Relaxed surfaces of Sc4SbS3 (P63/mmc)

Miller indices refer to the conventional cell with roughly a = 3.8 Å, c = 25.4 Å. A slab's termination, or an adsorbate's site, needn't be the most stable one. Unless it was free, the lattice is the bulk crystal's, which may come from another functional.

A (10-12) slab with S2 beyond the crystal's formula (S26Sb8Sc32), relaxed in r2SCAN:
66
Lattice="3.768 0 0 0 26.0269 0 0 0 30.0714" pbc="T T F"
Sb 0 17.539 7.324
S 1.884 21.278 7.666
Sc 1.884 15.638 8.422
Sc 1.884 19.078 8.914
S 0 13.898 9.07
Sc 0 22.119 9.055
S 0 0.539 9.984
Sc 1.884 12.335 10.041
S 0 10.568 10.343
S 1.884 23.395 10.381
S 0 20.191 10.644
Sb 1.884 16.903 10.926
Sc 1.884 1.586 11.211
Sc 1.884 9.007 11.235
S 0 7.235 11.497
Sc 0 14.813 11.6
Sc 0 24.665 11.662
Sc 1.884 21.43 12.131
Sc 1.884 5.639 12.262
S 1.884 13.216 12.362
Sb 0 3.459 12.469
Sc 0 18.39 12.519
Sc 0 11.517 12.888
S 1.884 25.848 13.046
S 0 22.692 13.461
S 1.884 9.804 13.565
S 1.884 19.529 13.894
Sc 0 8.033 14.062
Sb 0 16.069 14.226
Sc 0 1.028 14.37
S 1.884 6.345 14.672
Sc 1.884 13.991 14.817
Sc 1.884 23.941 14.85
Sc 0 20.748 15.221
Sc 0 4.671 15.255
S 0 12.318 15.399
Sc 1.884 17.635 15.701
Sb 1.884 2.594 15.846
Sc 1.884 10.629 16.009
S 0 25.16 16.177
S 0 8.859 16.506
S 1.884 21.997 16.61
S 0 18.841 17.025
Sc 1.884 7.146 17.184
Sc 1.884 0.272 17.552
Sb 1.884 15.204 17.603
S 0 5.446 17.709
Sc 0 13.024 17.809
Sc 0 23.26 17.94
Sc 1.884 20.025 18.409
Sc 1.884 3.849 18.472
S 1.884 11.428 18.574
Sc 0 9.656 18.837
Sc 0 17.076 18.86
Sb 0 1.76 19.146
S 1.884 24.499 19.428
S 1.884 8.094 19.728
S 0 21.295 19.69
Sc 0 6.327 20.03
S 1.884 18.124 20.088
S 1.884 4.764 21.001
Sc 1.884 22.57 21.017
Sc 0 25.612 21.157
Sc 0 3.024 21.649
S 0 23.412 22.405
Sb 1.884 1.123 22.747

A (10-12) slab with S10Sc8 beyond the crystal's formula (S28Sb6Sc32), relaxed in r2SCAN:
66
Lattice="3.768 0 0 0 26.0269 0 0 0 30.6948" pbc="T T F"
S 0 0.037 7.7
S 1.884 22.735 7.938
Sc 1.884 0.939 9.081
Sc 0 23.972 9.066
S 0 15.294 9.392
Sc 1.884 21.11 9.761
Sc 1.884 13.879 10.213
S 0 2.341 10.283
S 0 12.071 10.655
S 1.884 25.114 10.721
Sb 1.884 18.553 10.807
S 0 22.104 11.049
Sc 1.884 10.533 11.571
Sc 0 16.482 11.62
Sc 1.884 3.292 11.755
S 0 8.787 11.878
Sc 0 0.368 12.113
S 1.884 14.828 12.521
Sc 1.884 23.192 12.466
Sc 0 20 12.626
Sc 1.884 7.244 12.705
Sb 0 5.089 12.961
Sc 0 13.093 13.173
S 1.884 1.509 13.485
S 1.884 11.398 13.864
S 0 24.39 13.855
S 1.884 21.151 14.084
Sb 0 17.694 14.313
Sc 0 9.636 14.438
Sc 0 2.692 14.828
Sc 1.884 15.626 14.988
S 1.884 7.968 15.093
Sc 1.884 25.65 15.194
Sc 0 22.312 15.501
S 0 13.967 15.602
Sc 0 6.31 15.707
Sc 1.884 19.244 15.867
Sc 1.884 12.299 16.257
Sb 1.884 4.242 16.382
S 0 0.784 16.611
S 0 10.538 16.831
S 1.884 23.573 16.84
S 0 20.426 17.21
Sc 1.884 8.843 17.521
Sb 1.884 16.846 17.733
Sc 0 14.691 17.99
Sc 1.884 1.936 18.069
S 0 7.108 18.173
Sc 0 24.771 18.229
Sc 1.884 21.567 18.582
S 1.884 13.148 18.816
Sc 0 18.643 18.939
Sc 1.884 5.453 19.075
Sc 0 11.403 19.123
S 1.884 25.858 19.646
Sb 0 3.383 19.887
S 1.884 9.864 20.04
S 0 22.848 19.974
S 1.884 19.595 20.412
Sc 0 8.056 20.481
Sc 0 0.826 20.933
S 1.884 6.642 21.303
Sc 0 20.997 21.613
Sc 1.884 23.99 21.629
S 0 25.228 22.757
S 1.884 21.898 22.995

A (10-12) slab with S8Sc6 beyond the crystal's formula (S26Sb6Sc30), relaxed in r2SCAN:
62
Lattice="3.768 0 0 0 26.0269 0 0 0 30.6948" pbc="T T F"
S 0 25.898 7.653
S 1.884 22.572 7.957
Sc 1.884 0.801 9.014
Sc 0 23.834 9.064
Sc 1.884 20.994 9.813
S 0 2.233 10.187
S 1.884 25.008 10.688
S 0 12.177 10.829
Sb 1.884 18.418 10.88
S 0 22.005 11.081
Sc 1.884 10.705 11.515
Sc 1.884 3.231 11.637
S 0 8.839 11.826
Sc 0 0.289 12.048
Sc 0 16.508 12.005
Sc 1.884 23.119 12.475
Sc 1.884 7.243 12.635
S 1.884 14.861 12.592
Sc 0 19.94 12.695
Sb 0 5.069 12.803
Sc 0 13.169 13.207
S 1.884 1.455 13.381
S 0 24.351 13.844
S 1.884 11.413 13.874
S 1.884 21.115 14.141
Sc 0 9.612 14.394
Sb 0 17.721 14.527
Sc 0 2.645 14.682
S 1.884 7.971 15.027
Sc 1.884 15.624 15.137
Sc 1.884 25.654 15.16
Sc 0 22.308 15.535
Sc 0 6.311 15.558
S 0 13.964 15.668
Sc 1.884 19.29 16.013
Sb 1.884 4.214 16.167
Sc 1.884 12.324 16.301
S 0 0.821 16.554
S 0 10.522 16.821
S 1.884 23.612 16.851
S 0 20.481 17.313
Sc 1.884 8.767 17.487
Sb 1.884 16.866 17.891
Sc 1.884 1.996 17.999
S 0 7.075 18.103
Sc 0 14.693 18.059
Sc 0 24.844 18.22
Sc 1.884 21.647 18.647
Sc 1.884 5.428 18.69
S 1.884 13.097 18.868
Sc 0 18.704 19.058
Sc 0 11.23 19.179
S 1.884 25.957 19.614
Sb 0 3.517 19.815
S 1.884 9.759 19.866
S 0 22.955 20.006
S 1.884 19.702 20.507
Sc 0 0.942 20.881
Sc 1.884 24.129 21.631
Sc 0 21.135 21.681
S 0 25.391 22.738
S 1.884 22.064 23.042

A (10-12) slab with S3SbSc2 beyond the crystal's formula (S24Sb8Sc30), relaxed in r2SCAN:
62
Lattice="3.768 0 0 0 26.0269 0 0 0 29.6418" pbc="T T F"
Sb 0 17.713 7.258
Sc 1.884 15.732 8.278
S 0 13.966 8.873
Sc 1.884 19.02 9.071
S 0 0.555 9.751
Sc 1.884 12.383 9.836
S 0 10.602 10.127
S 1.884 23.314 10.171
S 0 20.197 10.468
Sb 1.884 16.848 10.849
Sc 1.884 1.586 10.988
Sc 1.884 9.029 11.013
Sc 0 24.53 11.22
S 0 7.253 11.265
Sc 0 14.773 11.442
Sc 1.884 21.442 11.855
Sc 1.884 5.648 12.02
Sb 0 3.46 12.228
S 1.884 13.2 12.184
Sc 0 18.396 12.38
Sc 0 11.514 12.688
S 1.884 25.807 12.776
S 0 22.693 13.224
S 1.884 9.805 13.353
S 1.884 19.562 13.702
Sc 0 8.041 13.834
Sb 0 16.063 14.07
Sc 0 1.001 14.15
S 1.884 6.355 14.432
Sc 1.884 13.976 14.636
Sc 1.884 23.927 14.616
Sc 0 4.686 15.006
Sc 0 20.762 15.026
S 0 12.308 15.21
Sc 1.884 17.661 15.492
Sb 1.884 2.6 15.572
Sc 1.884 10.621 15.807
S 0 25.127 15.94
S 0 8.857 16.289
S 1.884 21.996 16.417
S 0 18.883 16.866
Sc 1.884 7.149 16.953
Sc 1.884 0.266 17.262
Sb 1.884 15.202 17.414
S 0 5.462 17.458
Sc 0 13.014 17.621
Sc 0 23.247 17.787
Sc 1.884 3.889 18.2
S 1.884 11.41 18.377
Sc 1.884 20.159 18.421
Sc 0 9.633 18.629
Sc 0 17.076 18.654
Sb 0 1.815 18.793
S 1.884 24.492 19.174
S 1.884 8.06 19.515
S 0 21.375 19.471
Sc 0 6.28 19.806
S 1.884 18.108 19.891
Sc 0 25.669 20.57
S 1.884 4.696 20.769
Sc 0 2.93 21.364
Sb 1.884 0.949 22.384

A (10-12) slab with S8Sc6 beyond the crystal's formula (S26Sb6Sc30), relaxed in r2SCAN:
62
Lattice="3.768 0 0 0 26.0269 0 0 0 30.0714" pbc="T T F"
S 1.884 21.301 7.709
S 0 13.647 9.063
Sc 0 22.276 9.091
Sc 1.884 19.509 9.414
Sc 1.884 12.237 9.894
S 0 0.653 10.077
S 0 10.431 10.337
S 1.884 23.559 10.401
Sb 1.884 16.931 10.462
S 0 20.419 10.774
Sc 1.884 1.646 11.338
Sc 1.884 8.9 11.259
Sc 0 14.855 11.278
S 0 7.149 11.573
Sc 0 24.76 11.738
Sc 1.884 21.557 12.129
S 1.884 13.195 12.199
Sc 0 18.364 12.304
Sc 1.884 5.592 12.393
Sb 0 3.448 12.659
Sc 0 11.453 12.854
S 1.884 25.915 13.169
S 1.884 9.762 13.548
S 0 22.77 13.534
S 1.884 19.51 13.773
Sb 0 16.048 13.983
Sc 0 8.009 14.134
Sc 0 1.073 14.542
Sc 1.884 13.988 14.678
S 1.884 6.335 14.782
Sc 1.884 23.999 14.92
Sc 0 20.691 15.152
S 0 12.328 15.289
Sc 0 4.675 15.393
Sc 1.884 17.59 15.53
Sc 1.884 10.654 15.937
Sb 1.884 2.614 16.089
S 0 25.179 16.299
S 0 8.9 16.524
S 1.884 21.919 16.537
S 0 18.774 16.902
Sc 1.884 7.209 17.218
Sb 1.884 15.214 17.413
Sc 0 13.07 17.678
Sc 1.884 0.299 17.768
S 0 5.467 17.873
Sc 0 23.132 17.942
Sc 1.884 19.929 18.333
S 1.884 11.514 18.499
Sc 0 17.017 18.733
Sc 1.884 3.807 18.794
Sc 0 9.763 18.812
S 1.884 24.271 19.297
Sb 0 1.731 19.61
S 1.884 8.232 19.735
S 0 21.131 19.671
S 1.884 18.009 19.995
Sc 0 6.426 20.177
Sc 0 25.18 20.657
S 1.884 5.015 21.009
Sc 1.884 22.414 20.98
S 0 23.388 22.363

A (10-12) slab with S8Sc2 beyond the crystal's formula (S44Sb12Sc50), relaxed in r2SCAN:
106
Lattice="7.5361 0 0 0 26.0269 0 0 0 26.582" pbc="T T F"
Sc -0.001 20.191 7.9
S 1.884 1.398 8.257
S 5.652 1.407 8.26
S 3.769 24.205 8.68
S 7.534 24.207 8.682
S 1.883 11.343 8.764
S 5.653 11.344 8.764
Sb 0 17.63 8.794
Sb 3.768 17.637 8.841
S 1.873 21.169 9.009
S 5.662 21.168 9.011
Sc 0.003 2.412 9.504
Sc 3.765 2.414 9.506
Sc 0 9.875 9.457
Sc 3.769 9.876 9.458
Sc 1.89 25.39 9.748
S 1.884 8.009 9.782
S 5.652 8.008 9.781
Sc 5.645 25.397 9.753
Sc 1.924 15.704 9.905
Sc 5.612 15.705 9.905
Sc 3.767 22.314 10.343
Sc 7.535 22.37 10.396
S 3.768 14.035 10.529
S 0 14.061 10.519
Sc 0.002 6.408 10.59
Sc 3.766 6.407 10.59
Sc 1.938 19.125 10.591
Sc 5.598 19.124 10.592
Sb 1.884 4.24 10.784
Sb 5.653 4.244 10.779
Sc 1.877 12.342 11.137
Sc 5.659 12.342 11.136
S 0.001 0.628 11.317
S 3.768 0.631 11.316
S 1.894 23.557 11.743
S 0 10.595 11.812
S 3.769 10.598 11.811
S 5.64 23.564 11.752
S -0.001 20.309 12.077
S 3.769 20.325 12.054
Sc 1.885 8.805 12.345
Sc 5.651 8.802 12.346
Sb 1.881 16.904 12.443
Sb 5.655 16.903 12.444
Sc 1.885 1.822 12.697
Sc 5.652 1.839 12.686
S 0 7.154 12.98
S 3.768 7.153 12.98
Sc 0 14.809 13.068
Sc 3.768 14.808 13.077
Sc 0.018 24.763 13.131
Sc 3.748 24.773 13.139
Sc 1.904 21.553 13.443
Sc 1.884 5.491 13.505
Sc 5.652 5.49 13.514
Sc 5.634 21.563 13.451
S 1.884 13.146 13.602
S 5.652 13.145 13.602
Sc 0 18.46 13.896
Sc 3.767 18.477 13.885
Sb 3.771 3.395 14.139
Sb 7.533 3.396 14.138
Sc 0.001 11.497 14.236
Sc 3.767 11.494 14.237
S 1.883 26.001 14.528
S 5.653 26.017 14.505
S 1.883 9.701 14.771
S 5.652 9.704 14.77
S 0.012 22.762 14.83
S 3.758 22.769 14.839
S 1.884 19.668 15.266
S 5.651 19.671 15.265
Sc 3.775 7.957 15.445
Sc 7.529 7.957 15.446
Sb -0.001 16.055 15.803
Sb 3.768 16.059 15.798
Sc 0.055 1.175 15.99
Sc 3.714 1.174 15.991
Sc 1.886 13.892 15.992
Sc 5.651 13.892 15.992
S 5.652 6.238 16.063
S 1.884 6.264 16.053
Sc 1.885 24.012 16.239
Sc 5.653 23.956 16.186
Sc 0.04 4.594 16.677
Sc 3.728 4.595 16.677
S 0 12.291 16.801
S 3.768 12.29 16.8
Sc 0.007 20.929 16.829
Sc 3.762 20.936 16.834
Sc 1.883 10.423 17.124
Sc 5.653 10.424 17.125
Sc 1.887 17.885 17.076
Sc 5.649 17.887 17.078
S 3.779 25.157 17.573
S 7.526 25.158 17.571
Sb 1.884 2.662 17.741
Sb 5.652 2.669 17.788
S 3.769 8.956 17.818
S 7.535 8.955 17.818
S 1.883 22.121 17.902
S 5.654 22.119 17.9
S 0 18.892 18.322
S 3.768 18.901 18.325
Sc 5.653 0.108 18.682

A (10-12) slab with S5SbSc2 beyond the crystal's formula (S26Sb8Sc30), relaxed in r2SCAN:
64
Lattice="3.768 0 0 0 26.0269 0 0 0 28.1591" pbc="T T F"
S 0 2.256 7.52
S 1.884 25.077 7.886
Sb 1.884 18.394 7.952
S 0 21.966 8.211
Sc 1.884 3.261 8.769
Sc 0 0.21 8.975
Sc 0 16.485 9.019
S 0 8.8 9.186
Sc 1.884 23.077 9.346
Sc 0 19.908 9.588
S 1.884 14.746 9.657
Sc 1.884 7.287 9.756
Sb 0 5.07 10.067
S 1.884 1.424 10.551
Sc 0 13.16 10.608
S 1.884 11.44 10.975
S 0 24.31 10.955
S 1.884 21.122 11.236
Sc 0 9.743 11.545
Sb 0 17.723 11.541
Sc 0 2.628 11.926
S 1.884 8.01 12.192
Sc 1.884 15.636 12.197
Sc 1.884 25.559 12.384
Sc 0 6.31 12.813
Sc 0 22.341 12.757
S 0 14.024 12.925
Sc 1.884 19.25 13.096
Sb 1.884 4.214 13.362
Sc 1.884 12.338 13.451
S 0 0.724 13.702
S 0 10.559 14.08
S 1.884 23.572 14.08
S 0 20.393 14.457
Sc 1.884 8.779 14.708
Sb 1.884 16.904 14.797
Sc 1.884 1.867 15.063
S 0 7.094 15.234
Sc 0 14.807 15.346
Sc 0 24.804 15.403
Sc 1.884 21.586 15.775
Sc 1.884 5.482 15.962
S 1.884 13.107 15.967
Sc 0 18.49 16.233
Sb 0 3.394 16.618
Sc 0 11.374 16.614
S 1.884 26.022 16.924
S 1.884 9.678 17.184
S 0 22.834 17.204
Sc 0 7.958 17.551
S 1.884 19.694 17.608
Sb 0 16.048 18.093
Sc 1.884 13.831 18.403
S 1.884 6.371 18.502
Sc 0 1.209 18.571
Sc 1.884 24.068 18.813
S 0 12.317 18.973
Sc 0 4.632 19.14
Sc 0 20.907 19.184
Sc 1.884 17.856 19.39
S 0 25.178 19.948
Sb 1.884 2.724 20.207
S 1.884 22.067 20.273
S 0 18.861 20.639

A (10-12) slab with S4 beyond the crystal's formula (S22Sb6Sc24), relaxed in r2SCAN:
52
Lattice="3.768 0 0 0 26.0269 0 0 0 25.0002" pbc="T T F"
S 0 2.239 7.49
S 1.884 25.091 7.871
S 0 12.15 7.974
Sb 1.884 18.435 7.988
S 0 21.988 8.222
Sc 1.884 3.239 8.723
Sc 1.884 10.681 8.664
Sc 0 0.196 8.981
S 0 8.818 8.997
Sc 0 16.511 9.034
Sc 1.884 23.103 9.369
Sc 0 19.959 9.635
S 1.884 14.856 9.726
Sc 1.884 7.224 9.804
Sb 0 5.061 10.011
Sc 0 13.142 10.34
S 1.884 1.462 10.561
S 0 24.366 10.936
S 1.884 11.41 11.019
S 1.884 21.129 11.244
Sc 0 9.621 11.557
Sb 0 17.732 11.589
Sc 0 2.681 11.928
S 1.884 7.961 12.2
Sc 1.884 15.645 12.259
Sc 1.884 25.563 12.357
Sc 0 22.4 12.643
Sc 0 6.29 12.741
S 0 13.975 12.8
Sc 1.884 19.255 13.073
Sb 1.884 4.203 13.411
Sc 1.884 12.315 13.443
S 0 0.807 13.756
S 0 10.526 13.981
S 1.884 23.597 14.065
S 0 20.473 14.439
Sc 1.884 8.794 14.66
Sb 1.884 16.874 14.989
Sc 0 14.712 15.197
S 0 7.08 15.274
Sc 1.884 1.977 15.366
Sc 0 24.86 15.632
Sc 1.884 5.425 15.967
S 1.884 13.118 16.003
Sc 1.884 21.74 16.019
Sc 0 11.254 16.336
Sc 0 18.697 16.278
S 1.884 25.975 16.778
Sb 0 3.5 17.012
S 1.884 9.785 17.026
S 0 22.872 17.129
S 1.884 19.697 17.51

A (10-12) slab with S10Sc2 beyond the crystal's formula (S46Sb12Sc50), relaxed in r2SCAN:
108
Lattice="3.768 0 0 0 52.0539 0 0 0 27.1061" pbc="T T F"
S 1.884 14.316 7.48
Sc 0 12.952 8.346
S 1.884 27.523 8.428
S 1.884 1.443 8.756
S 1.884 11.149 8.843
S 0 24.342 8.769
Sb 0 17.716 8.907
S 1.884 37.421 9.045
S 1.884 21.236 9.093
Sb 0 43.687 9.138
S 0 50.335 9.112
S 1.884 47.232 9.412
Sc 1.884 15.684 9.614
Sc 0 28.506 9.673
Sc 0 35.943 9.716
Sc 0 9.639 9.792
Sc 1.884 25.459 9.89
Sc 0 2.42 10.004
S 1.884 34.078 10.021
S 1.884 7.89 10.145
Sc 0 22.34 10.248
Sc 1.884 41.757 10.165
Sc 1.884 51.448 10.239
Sc 1.884 19.21 10.51
S 0 13.966 10.631
Sc 0 48.328 10.58
Sc 0 32.474 10.807
S 0 40.095 10.835
Sc 1.884 45.191 10.802
Sc 0 6.354 10.995
Sb 1.884 30.311 10.987
Sb 1.884 4.22 11.309
Sc 1.884 12.206 11.343
Sc 1.884 38.375 11.424
S 0 26.708 11.489
S 0 0.656 11.842
S 1.884 23.586 11.826
S 0 10.547 12.058
S 0 20.356 12.117
S 0 36.637 12.08
S 1.884 49.568 12.156
Sb 1.884 16.889 12.356
S 0 46.336 12.428
Sc 1.884 34.842 12.592
Sc 1.884 8.813 12.689
Sb 1.884 42.945 12.735
Sc 1.884 27.907 12.867
Sc 0 14.832 13.089
Sc 1.884 1.878 13.234
S 0 33.177 13.212
Sc 0 24.762 13.263
S 0 7.13 13.37
Sc 0 40.851 13.378
Sc 1.884 21.613 13.521
Sc 0 50.74 13.585
S 1.884 13.169 13.737
Sc 1.884 31.502 13.728
Sc 1.884 47.59 13.844
Sc 0 18.421 13.872
S 1.884 39.176 13.894
Sc 1.884 5.467 14.017
Sc 0 44.446 14.239
Sc 0 11.486 14.417
Sb 0 29.408 14.371
Sc 0 37.511 14.514
S 1.884 26.017 14.678
Sb 0 3.411 14.75
S 1.884 9.752 15.048
S 0 22.785 14.95
S 1.884 35.716 15.026
S 1.884 51.997 14.989
S 1.884 19.643 15.264
S 0 48.767 15.28
S 1.884 45.645 15.617
Sc 0 33.978 15.682
Sc 0 8.093 15.763
Sb 0 16.079 15.797
Sc 1.884 13.945 16.111
Sb 0 42.042 16.119
Sc 0 27.162 16.304
S 1.884 32.258 16.271
Sc 1.884 39.879 16.299
S 1.884 6.333 16.475
Sc 1.884 24.025 16.526
Sc 0 1.089 16.596
Sc 0 20.905 16.867
Sc 0 30.596 16.941
Sc 1.884 50.013 16.858
S 0 12.409 16.962
Sc 1.884 17.879 17.103
S 0 38.275 17.086
Sc 0 46.894 17.216
Sc 1.884 10.66 17.314
Sc 1.884 36.41 17.39
Sc 1.884 43.846 17.433
Sc 0 4.615 17.492
S 0 25.121 17.694
S 1.884 22.018 17.994
Sb 1.884 28.666 17.969
S 0 51.117 18.013
S 0 34.932 18.062
Sb 1.884 2.583 18.2
S 0 9.15 18.263
S 0 18.856 18.35
S 1.884 48.011 18.337
S 0 44.83 18.678
Sc 1.884 7.347 18.76
S 0 5.983 19.626

A (10-12) slab with S6Sc2 beyond the crystal's formula (S24Sb6Sc26), relaxed in r2SCAN:
56
Lattice="3.768 0 0 0 26.0269 0 0 0 27.1061" pbc="T T F"
S 1.884 14.382 7.527
Sc 0 13.006 8.378
S 1.884 1.524 8.649
S 1.884 11.199 8.849
Sb 0 17.765 8.995
S 0 24.388 8.96
S 1.884 21.279 9.225
Sc 1.884 15.724 9.674
Sc 0 9.682 9.785
Sc 0 2.481 9.91
S 1.884 7.932 10.118
Sc 1.884 25.483 10.106
Sc 0 22.36 10.399
Sc 1.884 19.237 10.616
S 0 13.996 10.673
Sc 0 6.393 10.953
Sb 1.884 4.257 11.244
Sc 1.884 12.222 11.355
S 0 0.694 11.723
S 1.884 23.581 11.997
S 0 10.565 12.062
S 0 20.358 12.241
Sb 1.884 16.894 12.432
Sc 1.884 8.829 12.667
Sc 1.884 1.895 13.135
Sc 0 14.83 13.14
S 0 7.14 13.34
Sc 0 24.738 13.444
Sc 1.884 21.588 13.662
S 1.884 13.159 13.767
Sc 1.884 5.469 13.967
Sc 0 18.404 13.971
Sc 0 11.47 14.439
Sb 0 3.405 14.674
S 1.884 25.968 14.865
S 1.884 9.734 15.044
S 0 22.745 15.109
S 1.884 19.605 15.383
Sc 0 8.077 15.751
Sb 0 16.042 15.862
Sc 1.884 13.906 16.153
S 1.884 6.304 16.433
Sc 0 1.062 16.49
Sc 1.884 23.966 16.707
S 0 12.367 16.988
Sc 0 20.843 17
Sc 1.884 17.819 17.196
Sc 1.884 10.618 17.321
Sc 0 4.575 17.432
S 0 25.047 17.882
Sb 1.884 2.534 18.111
S 1.884 21.938 18.146
S 0 9.1 18.257
S 0 18.776 18.457
Sc 1.884 7.293 18.728
S 0 5.917 19.579

A (10-12) slab with S8Sc4 beyond the crystal's formula (S26Sb6Sc28), relaxed in r2SCAN:
60
Lattice="3.768 0 0 0 26.0269 0 0 0 28.1591" pbc="T T F"
S 0 2.306 7.586
S 1.884 25.136 7.904
S 0 21.908 8.235
Sc 1.884 3.301 8.846
Sc 0 0.264 9.032
S 0 8.749 9.224
Sc 1.884 23.158 9.357
S 1.884 14.519 9.674
Sc 1.884 7.258 9.822
Sc 0 20.28 10.041
Sb 0 5.056 10.181
Sc 0 13.093 10.471
S 1.884 1.479 10.631
S 1.884 11.347 11.011
S 0 24.377 10.961
Sb 0 17.747 11.115
S 1.884 21.296 11.323
Sc 0 9.649 11.604
Sc 1.884 15.68 11.905
Sc 0 2.672 12.058
S 1.884 7.953 12.261
Sc 1.884 25.603 12.42
Sc 0 22.35 12.735
S 0 14.022 12.801
Sc 0 6.285 12.891
Sc 1.884 19.218 12.934
Sc 1.884 12.273 13.464
Sb 1.884 4.225 13.568
S 0 0.759 13.779
S 0 10.559 14.08
S 1.884 23.572 14.08
S 0 20.359 14.38
Sb 1.884 16.892 14.591
Sc 1.884 8.845 14.695
Sc 1.884 1.899 15.225
Sc 0 14.832 15.268
S 0 7.095 15.358
Sc 0 24.794 15.424
Sc 1.884 21.541 15.74
S 1.884 13.165 15.898
Sc 0 18.445 16.101
Sc 1.884 5.437 16.254
Sc 0 11.469 16.555
S 1.884 25.848 16.837
Sb 0 3.37 17.044
S 1.884 9.77 17.148
S 0 22.767 17.199
S 1.884 19.638 17.528
Sc 0 8.024 17.688
Sb 0 16.062 17.978
Sc 0 0.837 18.118
Sc 1.884 13.859 18.337
S 1.884 6.599 18.485
Sc 1.884 23.986 18.802
S 0 12.368 18.935
Sc 0 20.854 19.127
Sc 1.884 17.817 19.313
S 0 25.236 19.924
S 1.884 22.009 20.256
S 0 18.812 20.573

A (10-12) slab with SSbSc2 beyond the crystal's formula (S22Sb8Sc30), relaxed in r2SCAN:
60
Lattice="3.768 0 0 0 26.0269 0 0 0 29.6418" pbc="T T F"
Sb 0 17.742 7.273
Sc 1.884 15.759 8.287
S 0 13.987 8.886
Sc 1.884 19.057 9.073
S 0 0.326 9.757
Sc 1.884 12.403 9.857
S 0 10.616 10.147
S 0 20.34 10.426
Sb 1.884 16.886 10.85
Sc 1.884 1.478 10.946
Sc 1.884 9.028 11.022
S 0 7.242 11.258
Sc 0 14.797 11.452
Sc 0 24.586 11.521
Sc 1.884 21.441 11.926
Sc 1.884 5.62 11.998
Sb 0 3.405 12.158
S 1.884 13.223 12.206
Sc 0 18.443 12.35
Sc 0 11.529 12.705
S 1.884 25.785 12.813
S 0 22.673 13.234
S 1.884 9.807 13.364
S 1.884 19.581 13.695
Sc 0 8.022 13.822
Sc 0 0.981 14.138
Sb 0 16.1 14.062
S 1.884 6.323 14.414
Sc 1.884 23.874 14.618
Sc 1.884 14.021 14.661
Sc 0 4.641 14.981
Sc 0 20.816 15.024
S 0 12.339 15.228
Sc 1.884 17.682 15.504
Sb 1.884 2.562 15.579
Sc 1.884 10.641 15.819
S 0 25.108 15.947
S 0 8.856 16.278
S 1.884 22.017 16.407
S 0 18.905 16.828
Sc 1.884 7.134 16.936
Sc 1.884 0.22 17.292
S 0 5.44 17.435
Sb 1.884 15.257 17.483
Sc 0 13.043 17.644
Sc 0 23.248 17.716
Sc 1.884 20.103 18.121
Sc 1.884 3.866 18.189
S 1.884 11.421 18.384
Sc 0 9.634 18.62
Sc 0 17.184 18.696
Sb 0 1.777 18.792
S 1.884 24.349 19.216
S 1.884 8.047 19.494
Sc 0 6.259 19.785
S 1.884 18.337 19.885
Sc 0 25.633 20.569
S 1.884 4.675 20.755
Sc 0 2.904 21.355
Sb 1.884 0.921 22.369

A (10-12) slab with S10Sc6 beyond the crystal's formula (S28Sb6Sc30), relaxed in r2SCAN:
64
Lattice="3.768 0 0 0 26.0269 0 0 0 28.1591" pbc="T T F"
S 0 2.268 7.552
S 0 11.956 7.945
S 1.884 25.101 7.889
S 0 21.873 8.238
Sc 1.884 10.502 8.708
Sc 1.884 3.255 8.813
Sc 0 0.23 9.018
S 0 8.716 9.08
Sc 1.884 23.131 9.351
S 1.884 14.711 9.682
Sc 1.884 7.165 9.909
Sb 0 5.017 10.146
Sc 0 13.18 10.121
Sc 0 20.261 10.059
S 1.884 1.454 10.605
S 0 24.355 10.95
S 1.884 11.38 11.046
Sb 0 17.748 11.168
S 1.884 21.285 11.333
Sc 0 9.556 11.628
Sc 0 2.643 12.037
Sc 1.884 15.689 11.978
S 1.884 7.935 12.279
Sc 1.884 25.593 12.401
Sc 0 22.346 12.739
Sc 0 6.29 12.844
S 0 13.992 12.758
Sc 1.884 19.222 12.965
Sb 1.884 4.213 13.519
Sc 1.884 12.275 13.524
S 0 0.744 13.759
S 0 10.559 14.08
S 1.884 23.572 14.08
S 0 20.373 14.4
Sc 1.884 8.843 14.635
Sb 1.884 16.905 14.64
Sc 1.884 1.895 15.194
Sc 0 14.828 15.315
S 0 7.125 15.401
Sc 0 24.798 15.42
Sc 1.884 21.552 15.758
S 1.884 13.182 15.88
Sc 0 18.474 16.122
Sc 1.884 5.428 16.181
Sc 0 11.562 16.531
S 1.884 25.859 16.826
Sb 0 3.37 16.991
S 1.884 9.737 17.113
S 0 22.789 17.209
S 1.884 19.663 17.554
Sc 0 7.937 18.038
Sb 0 16.1 18.013
Sc 0 0.856 18.1
Sc 1.884 13.952 18.25
S 1.884 6.406 18.477
Sc 1.884 24.014 18.808
S 0 12.402 19.079
Sc 0 20.887 19.141
Sc 1.884 17.862 19.346
Sc 1.884 10.615 19.451
S 0 25.271 19.921
S 0 9.161 20.214
S 1.884 22.043 20.27
S 0 18.85 20.607
